Relaxed structures from a DFT study of the reaction Rh(acac)(CO)2* → Rh(CO)2* + acac* on Rh(111) precovered with 23.5 B per nm²

They can include metastable forms and reference structures, such as a clean host or a free molecule. Learned potentials proposed many of the starting structures, and made any amorphous part.

A slab (B37Rh100), relaxed in rev-vdW-DF2 with the first 50 atoms held:
137
Lattice="13.4753 0 0 -6.7377 11.67 0 0 0 25" pbc="T T F"
Rh 0 1.556 6
Rh 2.695 1.556 6
Rh 5.39 1.556 6
Rh 8.085 1.556 6
Rh 10.78 1.556 6
Rh -1.347 3.89 6
Rh 1.348 3.89 6
Rh 4.043 3.89 6
Rh 6.738 3.89 6
Rh 9.433 3.89 6
Rh -2.695 6.224 6
Rh 0 6.224 6
Rh 2.695 6.224 6
Rh 5.39 6.224 6
Rh 8.085 6.224 6
Rh -4.043 8.558 6
Rh -1.347 8.558 6
Rh 1.348 8.558 6
Rh 4.043 8.558 6
Rh 6.738 8.558 6
Rh -5.39 10.892 6
Rh -2.695 10.892 6
Rh 0 10.892 6
Rh 2.695 10.892 6
Rh 5.39 10.892 6
Rh 1.348 0.778 8.2
Rh 4.043 0.778 8.2
Rh 6.738 0.778 8.2
Rh 9.433 0.778 8.2
Rh 12.128 0.778 8.2
Rh 0 3.112 8.2
Rh 2.695 3.112 8.2
Rh 5.39 3.112 8.2
Rh 8.085 3.112 8.2
Rh 10.78 3.112 8.2
Rh -1.347 5.446 8.2
Rh 1.348 5.446 8.2
Rh 4.043 5.446 8.2
Rh 6.738 5.446 8.2
Rh 9.433 5.446 8.2
Rh -2.695 7.78 8.2
Rh 0 7.78 8.2
Rh 2.695 7.78 8.2
Rh 5.39 7.78 8.2
Rh 8.085 7.78 8.2
Rh -4.043 10.114 8.2
Rh -1.347 10.114 8.2
Rh 1.348 10.114 8.2
Rh 4.043 10.114 8.2
Rh 6.738 10.114 8.2
Rh 6.751 2.347 10.347
Rh -5.381 9.336 10.333
Rh 0 9.343 10.335
Rh 6.729 11.642 10.346
Rh 2.692 0.008 10.429
Rh 5.377 0.005 10.357
Rh 8.088 0.003 10.369
Rh 10.779 0.007 10.398
Rh -1.341 2.336 10.368
Rh 1.346 2.336 10.381
Rh 4.029 2.341 10.358
Rh 9.433 2.341 10.372
Rh -0.001 4.668 10.385
Rh 2.686 4.667 10.361
Rh 5.386 4.667 10.375
Rh 8.078 4.672 10.378
Rh 10.772 4.672 10.368
Rh -1.361 7.009 10.373
Rh 1.337 7.005 10.367
Rh 4.044 7 10.367
Rh 6.727 6.998 10.361
Rh 9.431 6.99 10.384
Rh -2.672 9.344 10.395
Rh 2.695 9.342 10.358
Rh 5.388 9.334 10.352
Rh 0 1.482 12.518
Rh 5.386 1.576 12.506
Rh 4.036 3.912 12.544
Rh 8.081 1.619 12.606
Rh 10.769 1.587 12.642
Rh 9.396 3.858 12.606
Rh 0.03 6.188 12.569
Rh 8.062 6.208 12.602
Rh 2.715 6.265 12.596
Rh -4.036 8.528 12.551
Rh 3.992 8.534 12.565
Rh 6.726 8.532 12.589
Rh 1.379 8.569 12.595
Rh -5.458 10.832 12.628
Rh -0.049 10.984 12.564
Rh -1.351 3.856 12.729
Rh 6.731 3.899 12.683
Rh -1.334 8.564 12.731
Rh 5.39 10.847 12.715
Rh 5.355 6.232 12.755
Rh -2.722 6.257 12.802
Rh 2.684 10.963 12.816
Rh 1.362 3.848 12.885
Rh -2.76 10.824 12.884
Rh 2.703 1.518 12.961
B -0.154 2.929 14.015
B -0.004 9.525 13.996
B 4.323 0.668 14.115
B 10.668 4.506 14.112
B -5.263 9.143 14.146
B 2.824 4.874 14.195
B 1.357 5.676 14.214
B 6.985 0.688 14.267
B 11.912 0.663 14.324
B 9.185 5.249 14.26
B -1.341 5.321 14.289
B 5.577 7.907 14.32
B 2.911 9.401 14.273
B 1.407 0.509 14.45
B 5.824 4.888 14.446
B 4.673 9.238 14.434
B 1.108 10.767 14.366
B 8.645 0.666 14.465
B 10.242 0.707 14.529
B 4.204 2.332 14.479
B 5.676 3.236 14.497
B -1.408 7.097 14.498
B 7.369 7.734 14.537
B 0.237 7.861 14.455
B -2.613 8.16 14.453
B -3.542 9.453 14.499
B -4.502 10.779 14.528
B 4.197 10.802 14.456
B -0.102 1.354 14.743
B 1.29 2.267 14.731
B 2.666 3.14 14.726
B 4.145 4.023 14.746
B 6.284 6.46 14.749
B 5.672 1.555 14.767
B 7.942 6.138 14.767
B 1.367 9.082 14.832
B -0.038 6.243 14.861
